Relaxed structures from a DFT study of Mn on Mg's site in MgO (Fm-3m)

They can include metastable forms and reference structures, such as a clean host or a free molecule. Learned potentials proposed many of the starting structures, and made any amorphous part.

A periodic cell (Mg79MnO80, net moment 5 μB), relaxed in DD-r2SCAN (33.3% exact exchange):
160
Lattice="4.1658 8.3316 -8.3316 8.3316 8.3316 4.1658 8.3316 -8.3316 4.1658" pbc="T T T"
O 6.248 6.243 -6.252
Mg 6.248 8.323 -6.257
O 8.33 4.165 -6.247
Mg 4.165 6.247 -6.248
Mg 8.33 6.247 -6.247
O 8.329 8.333 -6.246
O 8.33 2.083 -4.166
Mg 10.412 2.083 -4.167
Mg 4.163 4.164 -4.165
O 6.247 4.163 -4.165
Mg 8.332 4.164 -4.165
O 10.414 4.165 -4.165
O 4.16 6.243 -4.165
Mg 6.247 6.234 -4.165
O 8.335 6.243 -4.165
Mg 10.416 6.247 -4.164
O 12.497 6.248 -4.165
O 6.247 8.274 -4.165
Mg 8.339 8.322 -4.164
O 10.419 8.327 -4.164
O 8.388 10.414 -4.164
Mg 10.428 10.415 -4.164
O 12.497 10.415 -4.164
O 10.419 12.502 -4.164
O 12.497 14.581 -4.165
Mg 6.247 0.002 -2.08
O 8.33 0.001 -2.082
Mg 10.411 0 -2.082
O 12.497 0.001 -2.081
O 2.083 2.083 -2.083
Mg 4.167 2.083 -2.083
O 6.249 2.083 -2.083
Mg 8.329 2.083 -2.084
O 10.408 2.083 -2.087
Mg 12.487 2.083 -2.091
O 14.579 2.083 -2.139
O 4.165 4.165 -2.083
Mg 6.247 4.164 -2.08
O 8.33 4.165 -2.082
Mg 10.411 4.166 -2.082
O 12.497 4.165 -2.081
Mg 14.579 4.175 -2.091
O 16.661 4.165 -2.08
O 6.247 6.243 -2.077
Mg 8.33 6.247 -2.082
O 10.413 6.249 -2.082
Mg 12.496 6.251 -2.082
O 14.579 6.255 -2.087
Mg 16.662 6.251 -2.082
Mg 6.247 8.322 -2.073
O 8.329 8.333 -2.083
Mg 10.415 8.332 -2.082
O 12.497 8.332 -2.082
Mg 14.579 8.333 -2.083
O 16.662 8.332 -2.081
Mg 8.339 10.415 -2.073
O 10.419 10.415 -2.076
Mg 12.497 10.415 -2.08
O 14.578 10.415 -2.081
Mg 16.66 10.415 -2.081
Mg 10.415 12.497 -2.082
O 12.497 12.497 -2.082
Mg 14.579 12.496 -2.083
O 10.412 -4.166 0.001
Mg 6.247 -2.081 0.004
O 8.329 -2.084 0.001
Mg 10.411 -2.085 0.001
Mg 0 0 -0.001
O 2.082 -0.005 -0.005
Mg 4.165 0 -0.001
O 6.247 0.001 0.002
Mg 8.329 -0.002 0.001
O 10.407 -0.005 0
Mg 12.487 -0.009 0.001
Mg 2.083 2.083 -0.014
O 4.17 2.083 -0.004
Mg 6.25 2.083 0
O 8.329 2.083 0
Mg 10.398 2.083 0
O 12.439 2.083 0.001
Mn 14.579 2.083 0.001
Mg 4.165 4.166 -0.001
O 6.247 4.165 0.002
Mg 8.329 4.168 0.001
O 10.407 4.171 0
Mg 12.487 4.175 0.001
O 14.579 4.223 0.001
Mg 16.671 4.175 0.001
Mg 6.247 6.247 0.004
O 8.329 6.25 0.001
Mg 10.411 6.251 0.001
O 12.491 6.255 0.001
Mg 14.579 6.264 0.001
O 16.667 6.255 0.001
Mg 18.747 6.251 0.002
Mg 8.33 8.332 0.003
O 10.412 8.332 0.001
Mg 12.494 8.333 0.001
O 14.579 8.334 0.001
Mg 16.663 8.333 0.001
O 18.746 8.332 0.001
Mg 10.415 10.415 0.003
O 12.497 10.415 0.002
Mg 14.579 10.415 0.001
Mg 6.247 -4.164 2.085
O 8.33 -4.165 2.084
Mg 10.413 -4.164 2.082
O 6.247 -2.082 2.085
Mg 8.33 -2.083 2.084
O 10.413 -2.082 2.083
Mg 12.496 -2.085 2.084
Mg 6.249 0 2.085
O 8.33 -0.001 2.084
Mg 10.411 0 2.083
O 12.497 0.001 2.083
Mg 4.174 2.083 2.075
O 6.253 2.083 2.08
Mg 8.33 2.083 2.084
O 10.407 2.083 2.088
Mg 12.487 2.083 2.093
O 14.579 2.083 2.141
Mg 6.249 4.166 2.085
O 8.33 4.167 2.084
Mg 10.411 4.166 2.083
O 12.497 4.165 2.083
Mg 14.579 4.175 2.093
O 16.661 4.165 2.083
O 6.247 6.248 2.085
Mg 8.33 6.249 2.084
O 10.413 6.248 2.083
O 18.745 6.249 2.084
Mg 12.496 6.251 2.084
O 14.579 6.255 2.089
Mg 16.662 6.251 2.084
O 8.33 8.331 2.084
Mg 10.413 8.33 2.082
O 12.496 8.332 2.083
O 8.326 -6.249 4.161
Mg 8.331 -4.166 4.165
O 10.414 -4.161 4.161
Mg 10.414 -2.081 4.164
O 12.496 -2.083 4.167
Mg 8.332 -0.002 4.167
O 10.413 0.001 4.165
Mg 12.496 0 4.169
O 14.578 -0.005 4.173
Mg 10.411 2.083 4.168
O 12.491 2.083 4.172
Mg 14.578 2.083 4.182
O 16.666 2.083 4.173
Mg 8.332 4.168 4.167
O 10.413 4.165 4.166
Mg 12.496 4.166 4.169
O 14.578 4.171 4.173
Mg 16.661 4.166 4.169
Mg 10.414 6.247 4.164
O 12.496 6.249 4.167
Mg 16.662 2.083 6.25
Mg 14.579 -0.002 6.251
O 14.578 2.083 6.251

A periodic cell (Mg79MnO80, charge +2, net moment 3 μB), relaxed in r2SCAN:
160
Lattice="4.2038 8.4076 -8.4076 8.4076 8.4076 4.2038 8.4076 -8.4076 4.2038" pbc="T T T"
O 8.409 4.204 -6.303
Mg 4.201 6.301 -6.308
O 6.306 6.319 -6.285
Mg 6.304 8.382 -6.329
O 8.393 8.419 -6.292
O 8.411 2.102 -4.195
Mg 10.505 2.102 -4.199
O 12.631 2.102 -4.186
Mg 4.199 4.195 -4.206
O 6.304 4.193 -4.203
Mg 8.41 4.195 -4.2
O 10.511 4.204 -4.195
Mg 6.304 6.238 -4.203
O 4.222 6.319 -4.204
O 8.387 6.319 -4.201
Mg 10.512 6.302 -4.201
O 12.613 6.305 -4.2
Mg 8.431 8.382 -4.203
O 10.495 8.427 -4.203
O 6.304 8.569 -4.203
O 8.244 10.51 -4.203
Mg 10.574 10.51 -4.203
O 10.495 12.592 -4.203
O 12.613 14.714 -4.2
Mg 6.302 0.009 -2.098
O 8.405 0 -2.098
Mg 10.504 -0.003 -2.102
O 12.623 0.012 -2.087
O 2.096 2.102 -2.116
Mg 4.204 2.102 -2.112
O 6.297 2.102 -2.096
Mg 8.396 2.102 -2.102
O 10.522 2.102 -2.077
Mg 12.586 2.102 -2.124
O 4.199 4.204 -2.102
Mg 6.302 4.195 -2.098
O 8.405 4.204 -2.098
Mg 10.504 4.207 -2.102
O 12.623 4.192 -2.087
Mg 14.712 4.23 -2.126
O 16.8 4.192 -2.088
O 6.303 6.319 -2.12
Mg 8.408 6.301 -2.098
O 10.508 6.306 -2.101
Mg 12.608 6.311 -2.104
O 14.713 6.293 -2.081
Mg 6.304 8.382 -2.076
O 8.393 8.419 -2.114
Mg 10.513 8.405 -2.1
O 12.612 8.408 -2.104
Mg 14.715 8.417 -2.104
O 16.817 8.408 -2.099
Mg 8.431 10.51 -2.077
O 10.494 10.51 -2.125
Mg 12.621 10.51 -2.099
O 14.72 10.51 -2.106
Mg 16.813 10.51 -2.09
Mg 10.513 12.615 -2.1
O 12.612 12.612 -2.104
Mg 14.715 12.603 -2.104
O 14.712 2.102 -1.939
Mg 2.101 2.102 -0.065
Mg 6.303 -2.098 0.005
O 8.403 -2.102 -0.002
Mg 10.504 -2.105 0
O 2.1 0.019 0.014
Mg 4.204 -0.003 -0.004
O 6.297 0 0.003
Mg 8.397 -0.004 0.002
O 10.521 0.019 0.001
Mg 12.585 -0.026 0.001
O 4.179 2.102 0.015
Mg 6.301 2.102 -0.002
O 8.392 2.102 0.006
Mg 10.442 2.102 0.001
O 12.772 2.102 0.001
Mn 14.712 2.102 0.001
O 14.712 4.042 0.001
Mg 4.204 4.207 -0.004
O 6.297 4.204 0.003
Mg 8.397 4.208 0.002
O 10.521 4.185 0.001
Mg 12.585 4.23 0.001
Mg 16.839 4.23 0.001
Mg 6.303 6.302 0.005
O 8.403 6.306 -0.002
Mg 10.504 6.309 0
O 12.63 6.293 0
O 16.794 6.293 0.002
Mg 18.92 6.309 0.002
Mg 14.712 6.374 0.001
Mg 8.409 8.404 0.004
O 10.506 8.408 -0.007
Mg 12.607 8.417 -0.002
O 14.712 8.418 0.001
Mg 16.817 8.417 0.004
O 18.918 8.408 0.009
Mg 10.511 10.51 -0.002
O 12.605 10.51 -0.007
Mg 14.712 10.51 0.001
O 10.506 12.611 -0.007
O 14.712 2.102 1.941
Mg 6.305 -4.2 2.113
O 8.406 -4.206 2.103
Mg 10.508 -4.2 2.093
Mg 4.206 -2.107 2.101
O 6.301 -2.101 2.106
Mg 8.406 -2.102 2.103
O 10.511 -2.101 2.1
Mg 12.607 -2.107 2.105
Mg 6.307 -0.004 2.101
O 8.406 0.003 2.103
Mg 10.506 -0.004 2.105
O 12.624 0.012 2.09
Mg 4.226 2.102 2.078
O 6.288 2.102 2.124
Mg 8.406 2.102 2.103
O 10.525 2.102 2.082
Mg 12.587 2.102 2.127
Mg 6.307 4.208 2.101
O 8.406 4.201 2.103
Mg 10.506 4.208 2.105
O 12.624 4.192 2.09
Mg 14.712 4.23 2.128
O 16.801 4.192 2.089
O 6.301 6.305 2.106
Mg 8.406 6.306 2.103
O 10.511 6.305 2.1
Mg 12.607 6.311 2.105
O 14.711 6.293 2.083
Mg 16.816 6.311 2.106
O 18.916 6.306 2.103
O 8.406 8.41 2.103
Mg 10.508 8.404 2.093
O 12.607 8.408 2.101
Mg 8.404 -4.2 4.202
O 10.508 -4.223 4.218
Mg 10.51 -2.098 4.201
O 12.61 -2.102 4.205
Mg 8.416 -0.004 4.204
O 10.516 0 4.202
Mg 12.609 -0.003 4.21
O 14.712 0.019 4.192
O 8.421 2.102 4.2
Mg 10.512 2.102 4.208
O 12.634 2.102 4.191
O 16.793 2.102 4.188
Mg 8.416 4.208 4.204
O 10.516 4.204 4.202
Mg 12.609 4.207 4.21
O 14.712 4.185 4.192
Mg 16.816 4.208 4.207
Mg 10.51 6.302 4.201
O 12.61 6.306 4.205
Mg 8.404 8.404 4.202
Mg 14.712 2.102 4.271
Mg 12.613 -2.097 6.305
Mg 14.713 -0.004 6.317
O 14.717 2.102 6.322
Mg 16.814 2.102 6.307

A periodic cell (Mg79MnO80, charge +1, net moment 4 μB), relaxed in r2SCAN:
160
Lattice="4.2038 8.4076 -8.4076 8.4076 8.4076 4.2038 8.4076 -8.4076 4.2038" pbc="T T T"
O 8.404 4.209 -6.298
Mg 4.203 6.306 -6.309
O 6.304 6.322 -6.292
Mg 6.304 8.411 -6.346
O 8.398 8.416 -6.301
O 8.409 2.102 -4.198
Mg 10.506 2.102 -4.206
Mg 4.202 4.202 -4.204
O 6.304 4.203 -4.203
Mg 8.407 4.202 -4.201
O 10.507 4.208 -4.2
O 4.218 6.321 -4.205
Mg 6.304 6.276 -4.203
O 8.391 6.321 -4.201
Mg 10.509 6.307 -4.202
O 12.609 6.31 -4.202
Mg 8.421 8.395 -4.202
O 10.496 8.424 -4.202
O 6.304 8.527 -4.203
O 8.293 10.51 -4.202
Mg 10.539 10.51 -4.202
O 10.496 12.595 -4.202
O 12.609 14.71 -4.202
O 14.712 2.102 -2.165
Mg 6.304 0.002 -2.102
O 8.407 -0.001 -2.1
Mg 10.508 0 -2.105
O 12.617 0.007 -2.098
O 2.103 2.102 -2.109
Mg 4.206 2.102 -2.109
O 6.305 2.102 -2.104
Mg 8.403 2.102 -2.104
O 10.522 2.102 -2.088
Mg 12.613 2.102 -2.141
O 4.205 4.209 -2.107
Mg 6.304 4.202 -2.102
O 8.407 4.205 -2.1
Mg 10.508 4.204 -2.105
O 12.617 4.196 -2.098
Mg 14.712 4.2 -2.142
O 16.806 4.195 -2.097
O 6.305 6.322 -2.114
Mg 8.406 6.306 -2.097
O 10.508 6.306 -2.101
Mg 12.61 6.305 -2.105
O 14.712 6.289 -2.088
O 8.399 8.415 -2.104
Mg 10.508 8.407 -2.097
O 12.61 8.406 -2.102
Mg 14.712 8.41 -2.1
O 16.811 8.402 -2.095
Mg 8.404 10.51 -2.06
O 10.494 10.51 -2.114
Mg 12.614 10.51 -2.098
O 14.711 10.51 -2.098
Mg 16.811 10.51 -2.093
Mg 10.508 12.612 -2.097
O 12.61 12.613 -2.102
Mg 14.712 12.609 -2.1
O 10.51 -4.2 -0.002
Mg 6.304 -2.1 0.007
O 8.407 -2.098 0
Mg 10.507 -2.101 0
O 2.101 -0.005 -0.013
Mg 4.204 -0.003 -0.011
O 6.303 -0.001 -0.001
Mg 8.403 -0.001 0
O 10.52 0.016 0
Mg 12.595 -0.013 0
Mg 2.101 2.102 -0.037
O 4.205 2.102 -0.013
Mg 6.303 2.102 -0.006
O 8.401 2.102 0.002
Mg 10.478 2.102 0
O 12.724 2.102 0
Mn 14.712 2.102 0.001
O 14.712 4.084 0.001
Mg 4.204 4.207 -0.011
O 6.302 4.205 -0.001
Mg 8.403 4.205 0
O 10.52 4.188 0
Mg 12.595 4.217 0
Mg 16.829 4.217 0.002
Mg 6.304 6.303 0.007
O 8.407 6.302 0
Mg 10.507 6.305 0
O 12.625 6.29 -0.001
Mg 14.712 6.336 0.001
O 16.799 6.29 0.003
Mg 18.917 6.305 0.002
Mg 8.409 8.404 0.011
O 10.51 8.404 -0.002
Mg 12.61 8.41 -0.001
O 14.712 8.408 0.001
Mg 16.815 8.41 0.002
O 18.914 8.404 0.004
Mg 10.51 10.51 0.004
O 12.608 10.51 -0.004
Mg 14.712 10.51 0.001
Mg 6.303 -4.199 2.109
O 8.406 -4.199 2.103
Mg 10.51 -4.199 2.096
Mg 4.202 -2.099 2.101
O 6.301 -2.094 2.109
Mg 8.406 -2.098 2.103
O 10.511 -2.094 2.097
Mg 12.611 -2.099 2.104
Mg 6.303 0.001 2.1
O 8.406 0.005 2.103
Mg 10.51 0.001 2.106
O 12.618 0.009 2.099
Mg 14.712 0.004 2.144
Mg 4.199 2.102 2.062
O 6.289 2.102 2.115
Mg 8.406 2.102 2.103
O 10.524 2.102 2.091
Mg 12.614 2.102 2.143
Mg 6.303 4.203 2.1
O 8.406 4.198 2.103
Mg 10.51 4.203 2.106
O 12.618 4.195 2.099
Mg 14.712 4.2 2.144
O 16.807 4.196 2.1
O 6.301 6.298 2.109
Mg 8.406 6.301 2.103
O 10.511 6.298 2.097
Mg 12.611 6.303 2.104
O 14.712 6.289 2.09
Mg 16.814 6.305 2.107
O 18.916 6.306 2.103
O 8.406 8.403 2.103
Mg 10.51 8.402 2.096
O 12.613 8.402 2.096
O 14.712 2.102 2.167
O 8.403 -6.306 4.194
Mg 8.404 -4.2 4.194
O 10.508 -4.199 4.191
Mg 10.509 -2.1 4.199
O 12.61 -2.102 4.205
Mg 8.41 -0.001 4.205
O 10.51 -0.001 4.206
Mg 12.608 -0.003 4.216
O 14.712 -0.005 4.218
O 8.411 2.102 4.203
Mg 10.509 2.102 4.212
O 12.607 2.102 4.218
Mg 14.711 2.102 4.242
O 16.817 2.102 4.216
Mg 8.41 4.205 4.205
O 10.51 4.205 4.206
Mg 12.608 4.207 4.216
O 14.712 4.209 4.218
Mg 16.816 4.208 4.215
Mg 10.509 6.303 4.199
O 12.61 6.306 4.205
Mg 8.404 8.404 4.194
Mg 12.61 -2.105 6.305
Mg 14.711 -0.005 6.313
O 14.71 2.102 6.315
Mg 16.814 2.102 6.307

A periodic cell (Mg79MnO80, net moment 5 μB), relaxed in r2SCAN:
160
Lattice="4.2038 8.4076 -8.4076 8.4076 8.4076 4.2038 8.4076 -8.4076 4.2038" pbc="T T T"
O 8.406 4.203 -6.304
Mg 4.203 6.304 -6.305
O 6.305 6.3 -6.309
Mg 8.406 6.304 -6.304
Mg 6.305 8.4 -6.312
O 8.405 8.409 -6.303
O 8.406 2.102 -4.204
Mg 10.507 2.102 -4.205
Mg 4.201 4.202 -4.203
O 6.304 4.201 -4.203
Mg 8.408 4.202 -4.203
O 10.51 4.203 -4.203
O 4.198 6.3 -4.203
Mg 6.304 6.29 -4.203
O 8.411 6.3 -4.203
Mg 10.51 6.304 -4.202
O 12.611 6.305 -4.203
O 6.304 8.352 -4.203
Mg 8.413 8.4 -4.202
O 10.514 8.403 -4.202
O 8.462 10.51 -4.202
Mg 10.524 10.51 -4.202
O 12.612 10.51 -4.202
O 10.514 12.616 -4.202
O 12.611 14.714 -4.203
O 14.712 2.102 -2.156
Mg 6.304 0.002 -2.099
O 8.406 0.001 -2.101
Mg 10.507 0 -2.101
O 12.612 0.001 -2.1
O 2.102 2.102 -2.102
Mg 4.205 2.102 -2.102
O 6.306 2.102 -2.102
Mg 8.405 2.102 -2.103
O 10.503 2.102 -2.106
Mg 12.603 2.102 -2.108
O 4.203 4.203 -2.102
Mg 6.304 4.202 -2.099
O 8.406 4.203 -2.101
Mg 10.507 4.204 -2.101
O 12.612 4.203 -2.099
Mg 14.712 4.211 -2.108
O 16.813 4.203 -2.099
O 6.304 6.3 -2.097
Mg 8.406 6.304 -2.101
O 10.508 6.306 -2.101
Mg 12.61 6.308 -2.101
O 14.712 6.311 -2.105
Mg 16.814 6.308 -2.1
Mg 6.304 8.4 -2.094
O 8.405 8.409 -2.102
Mg 10.51 8.408 -2.101
O 12.611 8.408 -2.101
Mg 14.712 8.409 -2.103
O 16.814 8.408 -2.1
Mg 8.413 10.51 -2.094
O 10.513 10.51 -2.096
Mg 12.611 10.51 -2.099
O 14.711 10.51 -2.1
Mg 16.812 10.51 -2.1
Mg 10.51 12.611 -2.101
O 12.611 12.611 -2.101
Mg 14.712 12.61 -2.103
O 10.507 -4.204 0.001
Mg 6.304 -2.1 0.003
O 8.405 -2.103 0.001
Mg 10.506 -2.104 0
Mg 0 0 -0.001
O 2.101 -0.004 -0.004
Mg 4.203 0 -0.001
O 6.304 0.001 0.002
Mg 8.405 -0.002 0.001
O 10.503 -0.004 0
Mg 12.603 -0.007 0.001
Mg 2.102 2.102 -0.014
O 4.207 2.102 -0.004
Mg 6.306 2.102 0
O 8.405 2.102 0
Mg 10.493 2.102 0
O 12.554 2.102 0.001
Mn 14.712 2.102 0.001
Mg 4.203 4.204 0
O 6.304 4.203 0.002
Mg 8.405 4.206 0.001
O 10.503 4.208 0
Mg 12.603 4.211 0.001
Mg 16.821 4.211 0.001
O 14.712 4.26 0.001
Mg 6.304 6.304 0.003
O 8.405 6.307 0.001
Mg 10.506 6.307 0.001
O 12.606 6.311 0.001
Mg 14.712 6.322 0.001
O 16.818 6.311 0.001
Mg 18.918 6.308 0.002
Mg 8.405 8.408 0.003
O 10.507 8.408 0.001
Mg 12.608 8.409 0.001
O 14.712 8.411 0.001
Mg 16.816 8.409 0.001
O 18.917 8.408 0.001
Mg 10.509 10.51 0.003
O 12.611 10.51 0.002
Mg 14.712 10.51 0.001
Mg 6.304 -4.202 2.104
O 8.406 -4.203 2.103
Mg 10.508 -4.202 2.101
O 6.304 -2.101 2.104
Mg 8.406 -2.102 2.103
O 10.508 -2.101 2.102
Mg 12.61 -2.104 2.103
Mg 6.306 0 2.104
O 8.406 -0.001 2.103
Mg 10.507 0 2.102
O 12.611 0.001 2.101
Mg 4.21 2.102 2.096
O 6.31 2.102 2.1
Mg 8.406 2.102 2.103
O 10.503 2.102 2.106
Mg 12.603 2.102 2.11
Mg 6.306 4.204 2.104
O 8.406 4.205 2.103
Mg 10.507 4.204 2.102
O 12.611 4.203 2.101
Mg 14.712 4.211 2.11
O 16.812 4.203 2.102
O 6.304 6.305 2.104
Mg 8.406 6.306 2.103
O 10.508 6.305 2.102
Mg 12.61 6.308 2.103
O 14.712 6.311 2.107
Mg 16.814 6.308 2.103
O 18.916 6.306 2.103
O 8.406 8.407 2.103
Mg 10.508 8.406 2.101
O 12.61 8.408 2.102
O 14.712 2.102 2.159
O 8.403 -6.306 4.2
Mg 8.407 -4.204 4.203
O 10.509 -4.199 4.199
Mg 10.509 -2.1 4.203
O 12.61 -2.102 4.205
Mg 8.408 -0.002 4.205
O 10.508 0.001 4.204
Mg 12.61 0 4.206
O 14.711 -0.004 4.21
Mg 10.506 2.102 4.206
O 12.605 2.102 4.21
Mg 14.711 2.102 4.22
O 16.817 2.102 4.21
Mg 8.408 4.206 4.205
O 10.508 4.203 4.203
Mg 12.61 4.204 4.206
O 14.711 4.208 4.21
Mg 16.813 4.204 4.207
Mg 10.509 6.304 4.203
O 12.61 6.306 4.205
Mg 14.712 -0.002 6.308
O 14.711 2.102 6.308
Mg 16.814 2.102 6.307
